Relaxed structures from a DFT study of a regular Ga-O bond near the interface of amorphous HfO2 on amorphous InGa3Zn2O8

They can include metastable forms and reference structures, such as a clean host or a free molecule. Learned potentials proposed many of the starting structures, and made any amorphous part.

A reaction's end (Ga30H3Hf40In10NO160Zn20), relaxed in r2SCAN:
264
Lattice="11 0 0 0 11 0 0 0 25.96" pbc="T T T"
Ga 0.824 4.866 0.2
O 0.591 1.345 0.386
Ga 1.802 9.339 0.55
O 4.499 5.758 0.687
O 4.266 10.994 0.662
O 0.613 7.96 0.75
O 3.461 8.47 0.908
Zn 4.724 1.898 0.988
O 10.219 5.819 0.973
In 9.681 2.489 1.119
O 7.646 9.996 1.33
Zn 7.245 0.887 1.718
O 1.804 5.53 1.668
O 7.183 5.895 1.664
Zn 7.086 7.994 1.784
In 9.754 9.894 1.827
O 0.991 10.352 1.91
Zn 5.744 4.577 2.014
Ga 1.355 1.316 2.125
O 6.191 2.622 2.131
Ga 4.513 9.787 2.101
O 3.111 2.04 2.154
Ga 0.467 6.78 2.282
O 9.09 7.859 2.258
O 0.515 3.055 2.416
In 3.457 6.806 2.412
O 9.317 0.899 2.469
Ga 8.866 5.581 2.518
O 8.808 3.711 2.619
Zn 2.572 3.862 2.603
O 5.279 8.106 2.833
O 5.737 0.089 2.993
O 4.256 4.887 3.232
O 1.66 7.869 3.165
O 3.316 10.189 3.447
O 10.527 5.805 3.575
Zn 4.019 1.036 3.7
Zn 7.435 2.863 3.687
Ga 1.474 9.695 3.709
O 1.17 0.785 4.031
Ga 0.157 4.1 3.974
O 10.293 9.717 3.998
O 8.05 6.174 4.179
In 9.065 8.001 4.423
In 10.074 0.894 4.504
O 1.925 4.354 4.461
Ga 6.726 10.677 4.465
O 3.607 6.943 4.689
Ga 5.521 7.844 4.703
O 7.12 8.921 4.676
O 7.981 1.042 4.878
Ga 3.561 5.063 4.966
O 6.529 3.68 5.132
O 3.696 2.064 5.232
O 10.354 2.969 5.172
Ga 7.284 5.274 5.552
O 1.662 9.321 5.555
O 5.907 6.442 5.829
O 5.869 0.28 5.978
In 1.889 1.39 5.966
Ga 2.819 8.017 5.96
Zn 4.988 3.025 6.261
O 4.596 8.696 6.295
O 9.765 7.931 6.365
O 10.902 0.345 6.5
Zn 0.041 9.329 6.581
Ga 7.462 1.161 6.732
O 3.774 4.609 6.727
O 0.084 5.228 6.819
Ga 10.429 3.493 7.023
O 8.313 5.188 7.093
Ga 4.712 10.384 7.059
O 3.027 0.11 7.294
O 9.052 2.193 7.424
O 1.147 2.77 7.387
Zn 1.946 5.139 7.364
Ga 9.759 6.409 7.359
O 2.237 7.167 7.457
Zn 5.49 7.218 7.511
O 6.332 2.411 7.556
O 8.299 10.726 7.726
Ga 9.946 0.572 8.086
O 7.174 7.689 8.376
In 7.818 3.636 8.587
O 0.407 9.74 8.577
O 5.733 10.41 8.586
Ga 2.176 10.334 8.739
Ga 7.437 9.456 8.866
O 9.846 4.096 9.028
Zn 5.574 1.437 9.126
Zn 1.887 2.588 9.069
O 10.162 7.001 9.101
O 3.964 2.871 9.181
O 4.621 6.574 9.162
O 3.449 9.096 9.236
Ga 2.748 7.295 9.255
Ga 4.353 4.675 9.464
O 2.413 5.356 9.465
O 6.314 4.622 9.817
O 2.137 0.723 9.927
O 10.224 0.984 9.858
O 7.273 1.981 10
Ga 10.69 8.664 9.978
Ga 10.085 5.494 10.158
In 6.604 6.794 10.21
O 8.89 9.36 10.177
O 1.365 7.737 10.503
Ga 4.713 9.858 10.489
O 6.419 8.996 10.61
O 4.932 0.653 10.772
Ga 8.74 1.318 10.882
O 1.606 3.122 10.911
O 8.467 5.938 11.029
Zn 0.685 0.354 11.077
In 3.513 2.066 11.197
Ga 2.071 4.974 11.329
Zn 7.003 3.412 11.424
O 3.924 4.409 11.402
O 8.899 2.987 11.617
O 0.189 5.233 11.604
O 0.21 9.567 11.747
Ga 7.824 9.517 11.848
H 8.391 5.52 11.897
O 3.824 9.183 12.012
O 5.791 6.763 12.143
In 10.813 3.118 12.208
O 8.617 0.2 12.384
H 9.063 7.516 12.434
Ga 1.372 8.096 12.394
Ga 5.012 5.223 12.636
O 0.41 1.201 12.845
O 2.314 6.361 12.775
O 3.296 1.201 13.023
O 6.146 3.825 13.038
H 7.567 7.436 13.023
N 8.386 8.046 12.974
Zn 5.356 8.474 13.047
O 6.438 10.095 13.046
Zn 10.322 10.518 13.272
O 10.916 7.413 13.424
O 1.518 3.723 13.501
Zn 3.381 10.305 13.485
O 9.894 4.211 13.821
Hf 0.398 5.545 13.885
O 2.192 8.67 14.101
Hf 1.907 1.922 14.246
Hf 7.123 0.461 14.339
O 4.324 5.291 14.36
Hf 3.236 6.997 14.753
Zn 9.337 7.751 14.758
O 5.712 1.893 14.939
O 4.998 7.977 14.885
O 0.095 10.431 15.007
O 8.602 2.123 15.179
Hf 5.522 3.874 15.153
O 8.532 10.499 15.221
O 2.905 10.958 15.317
O 1.723 5.745 15.409
O 7.175 4.93 15.532
O 3.255 2.708 15.617
O 10.086 5.963 15.582
O 5.776 10.507 15.555
Hf 9.025 4.096 15.677
O 0.67 1.827 15.862
Hf 9.86 0.776 16.114
Hf 1.477 9.486 16.11
O 7.952 7.851 16.158
Hf 4.471 0.944 16.278
Hf 6.148 8.744 16.54
O 2.734 7.812 16.597
O 10.929 8.085 16.686
O 10.921 4.018 16.938
O 5.372 3.927 17.143
Hf 0.593 6.154 17.068
Hf 1.786 2.972 17.236
O 5.4 7.1 17.526
O 8.425 4.272 17.642
O 10.078 10.36 17.599
O 5.877 1.177 17.716
Hf 6.805 5.548 17.83
Hf 9.088 8.495 17.793
O 2.117 10.225 17.813
O 9.457 1.803 17.881
O 3.409 1.838 17.973
O 2.094 4.832 18.034
O 4.885 9.649 18.035
O 7.418 9.631 17.989
Hf 3.609 8.068 18.474
O 0.944 1.873 18.707
O 8.159 6.826 18.692
Hf 5.23 2.817 18.898
Hf 10.005 3.62 18.854
O 10.675 5.732 18.858
O 1.59 7.527 18.985
Hf 10.009 0.441 19.297
Hf 6.345 10.906 19.291
Hf 2.59 0.483 19.395
O 6.031 4.75 19.473
O 10.08 8.383 19.573
O 3.779 6.446 19.696
O 6.871 2.077 19.86
Hf 1.721 5.637 19.944
O 4.561 0.923 20.059
O 3.147 9.427 20.112
O 8.769 4.502 20.187
O 0.713 10.762 20.181
O 8.307 10.794 20.154
O 0.632 3.958 20.358
Hf 9.401 6.461 20.43
O 9.76 2.114 20.502
O 4.099 3.445 20.465
Hf 0.895 8.757 20.554
O 6.086 9.738 21.003
O 2.285 1.623 21.188
Hf 4.693 5.316 21.216
Hf 7.611 3.247 21.317
O 0.355 6.771 21.268
O 8.023 7.676 21.317
Hf 0.485 2.347 21.55
O 2.603 5.586 21.764
Hf 8.075 9.613 21.843
Hf 4.299 9.041 21.893
O 10.235 9.48 21.941
Hf 4.151 2.012 22.04
O 6.598 4.888 21.998
O 5.249 7.182 22.023
O 2.221 8.425 22.18
O 9.091 5.652 22.413
O 6.174 2.148 22.525
O 4.144 10.963 22.534
O 4.199 3.988 22.922
Hf 7.214 6.66 22.93
O 8.653 2.821 22.998
Hf 1.574 6.742 23.102
O 0.378 0.953 23.245
O 0.422 3.51 23.154
O 7.214 8.681 23.523
O 8.648 10.758 23.51
Hf 10.636 10.159 23.76
Hf 9.588 4.422 23.925
O 3.128 1.727 24.049
O 0.24 8.19 23.956
O 4.251 8.934 24.014
Hf 7.061 2.204 24.423
O 5.778 5.97 24.442
O 3.073 6.378 24.402
O 0.267 5.798 24.54
Hf 3.877 10.87 24.573
O 6.03 0.308 24.674
Hf 1.216 2.197 24.675
O 8.502 6.478 24.679
Hf 4.095 4.495 24.81
O 1.882 10.278 24.947
O 7.996 3.903 25.138
Hf 7.467 9.983 25.168
Hf 4.636 7.465 25.34
O 5.378 3.015 25.416
Hf 10.147 7.38 25.436
O 10.634 3.505 25.545
O 2.288 3.835 25.492
O 9.589 9.429 25.544
Zn 7.163 5.498 25.782
O 8.172 1.262 25.882
O 6.293 8.384 25.952

A reaction's end (Ga30H3Hf40In10NO160Zn20), relaxed in HSE06:
264
Lattice="11 0 0 0 11 0 0 0 25.96" pbc="T T T"
O 6.249 8.438 0.008
Ga 0.87 4.854 0.159
O 0.64 1.347 0.388
Ga 1.796 9.377 0.556
O 4.283 0.01 0.653
O 4.5 5.764 0.742
O 10.28 5.856 0.917
O 0.467 8.124 0.851
O 3.428 8.48 0.903
Zn 4.775 1.906 0.992
In 9.755 2.468 1.096
O 7.734 9.979 1.275
O 1.822 5.536 1.644
Zn 7.308 0.867 1.674
O 7.176 5.871 1.697
Zn 7.075 7.989 1.756
In 9.796 9.818 1.806
O 1.055 10.396 1.947
Ga 1.408 1.316 2.131
O 6.227 2.647 2.135
Zn 5.696 4.599 2.078
Ga 4.495 9.798 2.079
O 3.156 2.052 2.175
Ga 0.507 6.793 2.248
O 9.004 7.793 2.34
O 0.59 3.055 2.372
In 3.458 6.787 2.449
O 9.351 0.879 2.45
O 8.916 3.763 2.549
Ga 8.884 5.654 2.532
Zn 2.611 3.867 2.687
O 5.211 8.106 2.842
O 5.776 0.079 2.941
O 1.716 7.878 3.125
O 4.209 4.934 3.365
O 10.586 5.825 3.53
O 3.352 10.195 3.475
Zn 7.556 2.904 3.612
Zn 4.051 1.04 3.7
Ga 1.517 9.685 3.713
Ga 0.131 4.093 3.857
O 10.272 9.673 3.954
O 1.164 0.795 4.063
O 8.181 6.09 4.296
Ga 6.739 10.7 4.435
In 10.075 0.816 4.477
O 1.863 4.293 4.55
In 9.023 8.003 4.478
Ga 5.427 7.934 4.691
O 7.076 8.937 4.669
O 8.008 1.023 4.9
O 3.443 6.927 4.86
O 10.228 2.99 5.014
O 6.594 3.618 5.075
Ga 3.418 5.088 5.141
O 3.669 2.03 5.247
Ga 7.189 5.248 5.54
O 1.579 9.334 5.557
O 5.874 6.497 5.696
O 5.836 0.313 5.912
In 1.875 1.36 5.985
Zn 5.043 2.979 6.149
Ga 2.724 8.057 6.089
O 4.531 8.752 6.288
O 9.694 7.964 6.435
O 10.781 0.383 6.529
Ga 7.424 1.186 6.716
Zn 10.989 9.375 6.662
Ga 10.394 3.456 6.777
O 4.036 4.594 6.817
Ga 4.687 10.452 7.029
O 2.981 0.087 7.335
O 1 2.706 7.304
O 10.488 5.202 7.258
O 7.904 5.253 7.262
Zn 5.592 7.289 7.388
O 6.291 2.385 7.542
O 9.043 2.39 7.555
Ga 9.082 6.677 7.592
O 1.99 7.472 7.661
O 8.274 10.84 7.733
Ga 9.887 0.706 8.163
Zn 0.884 5.934 8.234
O 7.352 7.719 8.181
O 5.738 10.465 8.515
O 0.367 9.878 8.635
In 7.629 3.688 8.673
Ga 4.146 4.733 8.757
Ga 7.391 9.494 8.772
O 4.483 6.743 8.876
Ga 2.154 10.434 8.852
Zn 1.722 2.724 9.012
Zn 5.469 1.548 9.119
O 3.721 2.926 9.098
O 10.162 6.967 9.18
Ga 2.776 7.458 9.398
O 5.94 4.717 9.505
O 3.392 9.245 9.506
O 2.312 5.523 9.559
O 1.932 0.85 9.962
O 9.921 1.077 9.997
Ga 10.671 8.765 9.985
O 7.137 2.135 10.07
In 6.288 6.712 10.123
O 8.89 9.462 10.054
O 8.722 4.284 10.445
O 6.34 8.906 10.407
Ga 9.515 5.936 10.64
O 1.288 7.88 10.57
Ga 4.779 9.932 10.619
O 4.795 0.738 10.696
O 1.074 3.24 10.74
Ga 8.315 1.04 10.94
Zn 0.482 0.51 11.144
In 3.351 2.098 11.129
O 8.138 7.034 11.059
Ga 1.81 4.893 11.411
Zn 7.195 3.465 11.621
O 3.524 4.127 11.592
Ga 7.862 8.996 11.582
O 10.874 5.362 11.721
O 0.048 9.643 11.797
O 5.264 6.609 11.925
In 10.355 3.143 12.071
O 7.558 10.86 12.104
O 4.356 9.368 12.302
O 8.48 2.161 12.451
Ga 4.775 5.001 12.541
Ga 1.118 8.069 12.471
H 7.675 6.31 12.575
O 2.075 6.373 12.769
O 2.975 1.133 12.914
O 0.17 1.312 12.898
O 5.998 3.746 13.051
Zn 5.631 8.171 13.12
O 1.336 3.849 13.284
O 7.501 8.569 13.285
H 8.382 5.054 13.418
Zn 10.418 10.426 13.443
N 7.893 5.938 13.495
O 10.613 7.468 13.45
Zn 3.371 10.307 13.564
O 9.822 4.059 13.915
Hf 0.2 5.562 13.902
H 7.07 5.763 14.048
O 2.127 8.637 14.026
Hf 7.418 0.802 14.061
Hf 1.784 2.141 14.1
O 4.288 5.265 14.337
Zn 8.817 7.54 14.332
O 8.907 10.694 14.643
Hf 3.174 6.93 14.654
O 5.726 1.821 14.922
O 4.954 7.887 14.919
O 0.347 10.488 15.127
Hf 5.293 3.746 15.231
O 6.216 10.446 15.245
O 8.543 2.074 15.329
O 1.649 5.718 15.324
O 3.112 10.754 15.43
O 3.189 2.878 15.471
O 7.083 4.744 15.738
O 10.064 5.837 15.681
O 0.703 1.915 15.79
Hf 9.016 4.03 15.849
Hf 10.002 0.77 16.064
O 8.057 7.857 16.095
Hf 1.576 9.369 16.159
Hf 4.774 0.521 16.286
Hf 6.233 8.684 16.368
O 2.773 7.651 16.565
O 0.031 8.014 16.804
O 10.986 3.95 17.023
Hf 0.631 6.074 17.055
Hf 1.917 2.914 17.184
O 5.242 3.949 17.233
O 4.829 9.74 17.524
O 9.997 10.322 17.502
O 5.528 7.134 17.59
O 6.09 1.148 17.699
O 3.548 1.703 17.833
O 8.47 4.216 17.789
Hf 9.131 8.403 17.758
O 9.626 1.788 17.852
Hf 6.805 5.468 17.858
O 2.163 10.008 17.909
O 2.166 4.778 17.992
O 7.41 9.526 17.986
Hf 3.7 8.03 18.407
O 1.119 1.691 18.623
O 8.234 6.744 18.683
Hf 5.288 2.714 18.873
Hf 10.124 3.578 18.912
O 10.783 5.688 18.916
O 1.726 7.484 19.041
Hf 10.197 0.389 19.212
Hf 2.733 0.405 19.322
Hf 6.577 10.939 19.297
O 6.204 4.589 19.551
O 3.883 6.335 19.616
O 10.132 8.341 19.568
O 6.984 2.016 19.863
Hf 1.822 5.581 19.907
O 4.693 0.886 19.986
O 3.496 9.373 20.02
O 8.484 10.762 20.116
O 0.85 10.681 20.179
O 0.806 3.845 20.316
O 8.951 4.45 20.33
O 9.965 2.011 20.436
O 4.183 3.394 20.457
Hf 9.46 6.441 20.451
Hf 0.925 8.689 20.527
O 6.229 9.754 20.953
O 2.416 1.508 21.138
Hf 4.74 5.294 21.203
Hf 7.564 3.305 21.278
O 0.412 6.72 21.289
O 8.086 7.657 21.338
Hf 0.63 2.239 21.514
O 2.689 5.588 21.74
Hf 8.174 9.601 21.815
Hf 4.442 9.039 21.855
Hf 4.222 1.987 22.037
O 6.622 4.922 22.049
O 5.302 7.17 21.991
O 10.32 9.416 21.956
O 2.325 8.415 22.079
O 6.22 2.16 22.524
O 9.12 5.72 22.533
O 4.287 10.949 22.538
O 8.693 2.793 22.897
O 4.23 3.96 22.917
Hf 7.237 6.692 22.972
O 0.517 3.434 23.11
Hf 1.662 6.765 23.065
O 0.459 0.921 23.234
O 7.146 8.745 23.447
O 8.719 10.727 23.484
Hf 9.708 4.306 23.803
Hf 10.717 10.137 23.755
O 3.19 1.694 24.021
O 0.41 8.206 23.992
O 4.252 8.908 24.012
Hf 7.109 2.24 24.407
O 3.107 6.351 24.411
O 0.311 5.781 24.479
O 5.788 5.983 24.486
Hf 3.95 10.843 24.561
O 6.109 0.326 24.707
Hf 1.294 2.163 24.672
Hf 4.149 4.496 24.791
O 8.418 6.775 24.775
O 8.053 3.996 24.984
O 1.925 10.317 24.961
Hf 7.519 9.942 25.114
O 5.437 3.031 25.411
Hf 10.208 7.352 25.375
Hf 4.623 7.464 25.371
O 10.687 3.494 25.509
O 2.339 3.818 25.469
O 9.638 9.432 25.488
Zn 7.255 5.526 25.793
O 8.235 1.37 25.885

A reaction's end (Ga30H3Hf40In10NO160Zn20), relaxed in HSE06:
264
Lattice="11 0 0 0 11 0 0 0 25.96" pbc="T T T"
O 6.302 8.371 0.003
Ga 0.868 4.829 0.193
O 0.608 1.299 0.353
Ga 1.817 9.312 0.55
O 4.514 5.735 0.73
O 4.298 10.966 0.653
O 0.582 7.979 0.792
O 3.464 8.444 0.903
Zn 4.755 1.876 0.97
O 10.271 5.812 0.951
In 9.71 2.423 1.07
O 7.695 9.941 1.327
Zn 7.272 0.833 1.711
O 1.832 5.481 1.681
O 7.186 5.842 1.699
Zn 7.084 7.945 1.776
In 9.769 9.809 1.827
O 1.018 10.331 1.917
Ga 1.385 1.274 2.092
O 3.137 2.001 2.143
O 6.215 2.594 2.141
Zn 5.713 4.553 2.07
Ga 4.506 9.757 2.082
Ga 0.516 6.75 2.267
O 9.047 7.77 2.318
O 0.583 3.014 2.356
In 3.472 6.743 2.437
O 9.34 0.852 2.455
O 8.897 3.705 2.542
Ga 8.902 5.59 2.513
Zn 2.619 3.811 2.679
O 5.23 8.066 2.84
O 5.767 0.039 2.983
O 1.72 7.842 3.136
O 4.229 4.865 3.344
O 10.592 5.774 3.548
O 3.34 10.166 3.45
Zn 7.55 2.856 3.621
Zn 4.059 1.012 3.67
Ga 1.513 9.658 3.694
Ga 0.154 4.045 3.853
O 1.17 0.755 4.029
O 10.273 9.633 3.968
O 8.176 6.046 4.265
In 10.082 0.774 4.473
In 9.031 7.949 4.463
Ga 6.734 10.649 4.472
O 1.882 4.238 4.557
Ga 5.457 7.87 4.682
O 7.095 8.886 4.664
O 3.503 6.864 4.805
O 8.018 0.958 4.923
O 10.24 2.931 4.994
O 6.617 3.561 5.101
Ga 3.464 5.015 5.118
O 3.708 2.048 5.193
Ga 7.218 5.196 5.536
O 1.593 9.288 5.533
O 5.925 6.461 5.718
In 1.917 1.364 5.927
O 5.869 0.234 5.981
Ga 2.753 8.009 6.004
Zn 5.075 2.912 6.188
O 4.55 8.691 6.27
O 9.669 7.902 6.436
O 10.819 0.324 6.494
Zn 10.999 9.296 6.62
Ga 7.473 1.107 6.751
Ga 10.389 3.361 6.761
O 4.083 4.565 6.804
Ga 4.708 10.36 7.084
O 10.53 5.122 7.19
O 7.956 5.177 7.243
O 3.022 0.097 7.255
O 1.02 2.665 7.287
Zn 5.6 7.245 7.397
O 9.053 2.294 7.539
O 2.023 7.357 7.546
O 6.319 2.296 7.58
Ga 9.169 6.552 7.567
O 8.318 10.744 7.773
Ga 9.959 0.602 8.133
Zn 1 5.791 8.072
O 7.323 7.603 8.322
O 0.39 9.794 8.579
O 5.789 10.311 8.568
In 7.637 3.616 8.679
Ga 2.151 10.439 8.745
Ga 4.193 4.704 8.754
Ga 7.459 9.403 8.83
O 4.513 6.729 8.916
Zn 1.757 2.67 8.992
O 3.776 2.908 9.059
O 10.202 6.879 9.149
Zn 5.578 1.434 9.168
O 3.434 9.219 9.219
Ga 2.785 7.447 9.283
O 2.363 5.462 9.439
O 5.995 4.716 9.483
O 1.985 0.826 9.881
O 10.081 0.983 9.926
Ga 10.777 8.717 10.01
O 7.217 2.03 10.126
In 6.316 6.7 10.128
O 8.939 9.185 10.066
O 8.802 4.236 10.324
Ga 9.722 5.775 10.543
O 1.384 7.799 10.508
Ga 4.694 9.855 10.529
O 4.724 0.659 10.637
O 6.397 8.894 10.598
O 1.324 3.204 10.806
Ga 8.543 1.059 10.94
Zn 0.635 0.446 11.146
In 3.417 2.209 11.07
O 8.275 6.769 11.249
Ga 1.972 4.978 11.302
O 3.701 4.285 11.51
O 0.089 5.316 11.627
Zn 7.407 3.478 11.71
Ga 7.974 8.991 11.688
O 0.19 9.611 11.747
O 3.734 9.169 11.985
H 8.052 6.383 12.103
O 5.588 6.67 12.067
In 10.57 3.121 12.194
O 8.336 10.73 12.198
O 8.714 2.219 12.354
Ga 1.39 8.171 12.436
Ga 4.91 5.077 12.588
O 2.22 6.371 12.756
O 0.312 1.221 12.899
O 3.21 1.381 12.896
Zn 5.303 8.438 12.989
O 6.127 3.789 13.062
O 5.848 10.425 13.084
Zn 10.205 10.546 13.317
Zn 3.866 10.625 13.342
O 10.823 7.485 13.366
N 7.96 8.221 13.437
O 1.253 3.72 13.469
H 7.393 7.394 13.598
O 9.608 4.43 13.658
Hf 0.289 5.584 13.825
Hf 7.098 0.562 14.103
O 2.18 8.597 14.138
H 7.64 8.922 14.091
Hf 1.882 1.987 14.215
O 4.294 5.256 14.336
Hf 3.197 6.931 14.72
O 8.732 10.679 14.774
Zn 9.563 7.813 14.868
O 4.995 7.953 14.865
O 5.64 1.785 15
O 0.179 10.446 15.057
Hf 5.323 3.755 15.207
O 3.057 10.959 15.209
O 8.631 2.223 15.283
O 1.667 5.722 15.327
O 3.162 2.93 15.545
Hf 8.897 4.181 15.613
O 7.022 4.904 15.598
O 10.105 5.938 15.592
O 6.232 10.469 15.604
O 0.721 1.814 15.884
Hf 1.596 9.499 15.997
Hf 9.896 0.827 16.057
O 8.028 7.923 16.169
Hf 4.659 0.521 16.413
Hf 6.156 8.645 16.482
O 2.665 7.669 16.607
O 10.912 8.106 16.668
O 0.008 4.028 16.95
Hf 0.652 6.177 17.031
Hf 1.86 2.983 17.201
O 5.329 3.909 17.2
O 4.649 9.685 17.504
O 8.463 4.305 17.616
O 5.417 7.085 17.597
O 9.834 10.393 17.559
O 6.012 1.12 17.8
Hf 6.79 5.486 17.843
O 2.094 10.214 17.777
O 3.502 1.755 17.89
O 9.563 1.841 17.866
Hf 9.035 8.497 17.863
O 2.153 4.853 18.018
O 7.258 9.489 18.16
Hf 3.604 8.035 18.425
O 1.041 1.803 18.704
O 8.162 6.78 18.713
Hf 10.063 3.638 18.797
Hf 5.259 2.754 18.898
O 10.734 5.75 18.855
O 1.634 7.54 19.019
Hf 10.148 0.476 19.233
Hf 2.648 0.453 19.341
Hf 6.547 10.992 19.43
O 6.088 4.668 19.511
O 10.093 8.358 19.601
O 3.805 6.409 19.682
O 6.952 2.069 19.902
Hf 1.758 5.628 19.916
O 3.388 9.409 20.02
O 4.642 0.909 20.056
O 0.799 10.694 20.148
O 8.826 4.473 20.17
O 8.465 10.8 20.196
O 0.699 3.935 20.318
Hf 9.427 6.422 20.415
O 9.86 2.091 20.475
O 4.132 3.408 20.462
Hf 0.879 8.719 20.569
O 6.211 9.772 21.068
O 2.342 1.569 21.168
Hf 4.71 5.288 21.197
Hf 7.641 3.291 21.325
O 0.377 6.737 21.292
O 8.094 7.653 21.356
Hf 0.559 2.341 21.514
O 2.64 5.561 21.752
Hf 4.383 9.023 21.858
Hf 8.186 9.587 21.872
Hf 4.188 1.979 22.029
O 6.599 4.884 22.024
O 5.304 7.166 22.006
O 10.328 9.445 21.984
O 2.298 8.396 22.105
O 9.086 5.588 22.409
O 6.205 2.142 22.531
O 4.189 10.93 22.531
O 4.213 3.954 22.917
Hf 7.243 6.64 22.936
O 8.672 2.798 22.992
O 0.45 3.475 23.142
Hf 1.637 6.731 23.077
O 0.439 0.93 23.233
O 7.286 8.658 23.541
O 8.729 10.724 23.538
Hf 10.726 10.145 23.795
Hf 9.628 4.381 23.914
O 3.164 1.685 24.049
O 0.345 8.175 23.98
O 4.287 8.895 24.005
Hf 7.085 2.181 24.411
O 3.116 6.346 24.404
O 0.32 5.768 24.517
O 5.805 5.947 24.476
Hf 3.922 10.829 24.556
O 6.074 0.277 24.672
Hf 1.257 2.18 24.654
O 8.541 6.446 24.685
Hf 4.133 4.473 24.791
O 1.912 10.247 24.95
O 8.038 3.867 25.133
Hf 7.518 9.953 25.166
O 5.411 2.996 25.41
Hf 10.204 7.332 25.401
Hf 4.652 7.441 25.354
O 10.678 3.479 25.54
O 2.328 3.811 25.477
O 9.635 9.381 25.551
Zn 7.211 5.454 25.802
O 8.193 1.233 25.888
